Relaxed structures: Fm-3m SnTe(100) on P63/mmc MnTe(10-10)

4 cells of SnTe(100) on 3 of MnTe(10-10), with [001] along [0001]; the film is strained by +3.7% and −2.6% in the plane and +0.2% along its normal. The learned potential PET-MAD placed the film on the substrate, for up to three pairs of terminations. DFT then relaxed up to 6 Å on each side of the interface, with the rest of the substrate held and the rest of the film rigid, and the same atoms of each slab alone.

The interface (42 Mn, 28 Sn and 70 Te atoms), relaxed in r2SCAN+rVV10:
140
Lattice="0 6.5714 0 -12.3379 0 0 0 0 60.48" pbc="T T F"
Te -10.274 1.645 6.963
Te -6.161 1.645 6.963
Te -2.048 1.645 6.963
Mn -12.332 0.162 8.36
Mn -8.22 0.162 8.36
Mn -4.107 0.162 8.36
Mn -12.331 3.128 8.362
Mn -8.219 3.128 8.362
Mn -4.106 3.128 8.362
Te -10.278 4.931 9.427
Te -6.166 4.931 9.427
Te -2.053 4.931 9.427
Te -8.225 1.643 10.826
Te -4.113 1.643 10.826
Te 0 1.643 10.826
Mn -10.284 3.305 11.983
Mn -6.171 3.305 11.983
Mn -2.058 3.305 11.983
Mn -10.283 6.56 11.986
Mn -6.17 6.56 11.986
Mn -2.057 6.56 11.986
Te -8.225 4.928 13.231
Te -4.113 4.928 13.231
Te 0 4.928 13.231
Te -10.282 1.643 14.419
Te -6.169 1.643 14.419
Te -2.056 1.643 14.419
Mn -8.225 0 15.606
Mn -4.113 0 15.606
Mn 0 0 15.606
Mn -8.225 3.286 15.606
Mn -4.113 3.286 15.606
Mn 0 3.286 15.606
Te -10.282 4.928 16.793
Te -6.169 4.928 16.793
Te -2.056 4.928 16.793
Te -8.225 1.643 17.98
Te -4.113 1.643 17.98
Te 0 1.643 17.98
Mn -10.282 0 19.168
Mn -6.169 0 19.168
Mn -2.056 0 19.168
Mn -10.282 3.286 19.168
Mn -6.169 3.286 19.168
Mn -2.056 3.286 19.168
Te -8.225 4.928 20.355
Te -4.113 4.928 20.355
Te 0 4.928 20.355
Te -10.282 1.643 21.542
Te -6.169 1.643 21.542
Te -2.056 1.643 21.542
Mn -8.225 0 22.729
Mn -4.113 0 22.729
Mn 0 0 22.729
Mn -8.225 3.286 22.729
Mn -4.113 3.286 22.729
Mn 0 3.286 22.729
Te -10.282 4.928 23.916
Te -6.169 4.928 23.916
Te -2.056 4.928 23.916
Te -8.225 1.643 25.104
Te -4.113 1.643 25.104
Te 0 1.643 25.104
Mn -10.275 0.025 26.331
Mn -6.18 0.027 26.326
Mn -2.055 0.035 26.32
Mn -10.287 3.249 26.321
Mn -6.163 3.254 26.322
Mn -2.061 3.26 26.324
Te -8.228 4.902 27.438
Te -4.116 4.943 27.426
Te -0.001 4.928 27.428
Te -6.173 1.627 28.847
Te -2.064 1.682 28.842
Te -10.284 1.595 28.851
Mn -8.219 3.418 29.846
Mn -4.109 3.491 29.824
Mn -0.033 3.466 29.825
Mn -12.333 6.392 29.831
Mn -8.23 6.35 29.839
Mn -4.134 6.413 29.836
Te -10.291 4.832 31.165
Te -6.172 4.902 31.167
Te -2.069 5.023 31.157
Te -4.796 0.093 34.519
Te -7.892 3.302 34.512
Sn -10.96 3.713 34.533
Sn -4.806 3.674 34.515
Te -10.984 0.134 34.558
Sn -7.891 0.317 34.562
Sn -1.725 0.275 34.62
Te -1.709 3.26 34.565
Sn -4.8 0.272 37.537
Te -4.805 3.36 37.549
Sn -7.891 3.499 37.537
Te -7.887 0.038 37.568
Te -1.72 0.009 37.633
Sn -10.977 0.286 37.562
Te -10.969 3.37 37.594
Sn -1.713 3.465 37.563
Te -10.971 0.103 40.833
Sn -7.887 0.103 40.833
Te -4.802 0.103 40.833
Sn -1.718 0.103 40.833
Sn -10.971 3.389 40.833
Te -7.887 3.389 40.833
Sn -4.802 3.389 40.833
Te -1.718 3.389 40.833
Sn -10.971 0.103 44.007
Te -7.887 0.103 44.007
Sn -4.802 0.103 44.007
Te -1.718 0.103 44.007
Te -10.971 3.389 44.007
Sn -7.887 3.389 44.007
Te -4.802 3.389 44.007
Sn -1.718 3.389 44.007
Te -10.971 0.103 47.181
Sn -7.887 0.103 47.181
Te -4.802 0.103 47.181
Sn -1.718 0.103 47.181
Sn -10.971 3.389 47.181
Te -7.887 3.389 47.181
Sn -4.802 3.389 47.181
Te -1.718 3.389 47.181
Te -10.973 3.271 50.414
Te -4.804 3.271 50.414
Te -7.888 6.557 50.414
Te -1.719 6.557 50.414
Sn -10.976 0.106 50.456
Sn -4.807 0.106 50.456
Sn -7.891 3.392 50.456
Sn -1.722 3.392 50.456
Sn -7.899 0.23 53.402
Sn -1.73 0.23 53.402
Sn -10.983 3.516 53.402
Sn -4.814 3.516 53.402
Te -7.898 3.235 53.493
Te -1.729 3.235 53.493
Te -10.982 6.521 53.493
Te -4.814 6.521 53.493

The strained slab of Fm-3m SnTe(100) alone (28 Sn and 28 Te atoms), relaxed in r2SCAN+rVV10:
56
Lattice="0 6.5714 0 -12.3379 0 0 0 0 32" pbc="T T F"
Te -10.977 -0.001 6.513
Te -4.808 -0.001 6.513
Te -7.891 3.285 6.513
Te -1.722 3.285 6.513
Sn -7.895 0.294 6.612
Sn -1.726 0.294 6.612
Sn -10.976 3.58 6.612
Sn -4.807 3.58 6.612
Sn -10.975 0.201 9.536
Sn -4.806 0.201 9.536
Sn -7.89 3.486 9.536
Sn -1.721 3.486 9.536
Te -7.889 0.018 9.598
Te -1.72 0.018 9.598
Te -10.974 3.303 9.598
Te -4.805 3.303 9.598
Te -10.971 0.15 12.827
Sn -7.886 0.15 12.827
Te -4.802 0.15 12.827
Sn -1.717 0.15 12.827
Sn -10.971 3.436 12.827
Te -7.886 3.436 12.827
Sn -4.802 3.436 12.827
Te -1.717 3.436 12.827
Sn -10.971 0.15 16.001
Te -7.886 0.15 16.001
Sn -4.802 0.15 16.001
Te -1.717 0.15 16.001
Te -10.971 3.436 16.001
Sn -7.886 3.436 16.001
Te -4.802 3.436 16.001
Sn -1.717 3.436 16.001
Te -10.971 0.15 19.175
Sn -7.886 0.15 19.175
Te -4.802 0.15 19.175
Sn -1.717 0.15 19.175
Sn -10.971 3.436 19.175
Te -7.886 3.436 19.175
Sn -4.802 3.436 19.175
Te -1.717 3.436 19.175
Te -7.888 0.033 22.408
Te -1.719 0.033 22.408
Sn -10.975 0.154 22.45
Sn -4.806 0.154 22.45
Te -10.973 3.319 22.408
Te -4.803 3.319 22.408
Sn -7.891 3.44 22.45
Sn -1.722 3.44 22.45
Sn -7.898 0.278 25.396
Sn -1.729 0.278 25.396
Sn -10.983 3.564 25.396
Sn -4.814 3.564 25.396
Te -7.898 3.282 25.487
Te -1.729 3.282 25.487
Te -10.982 6.568 25.487
Te -4.813 6.568 25.487
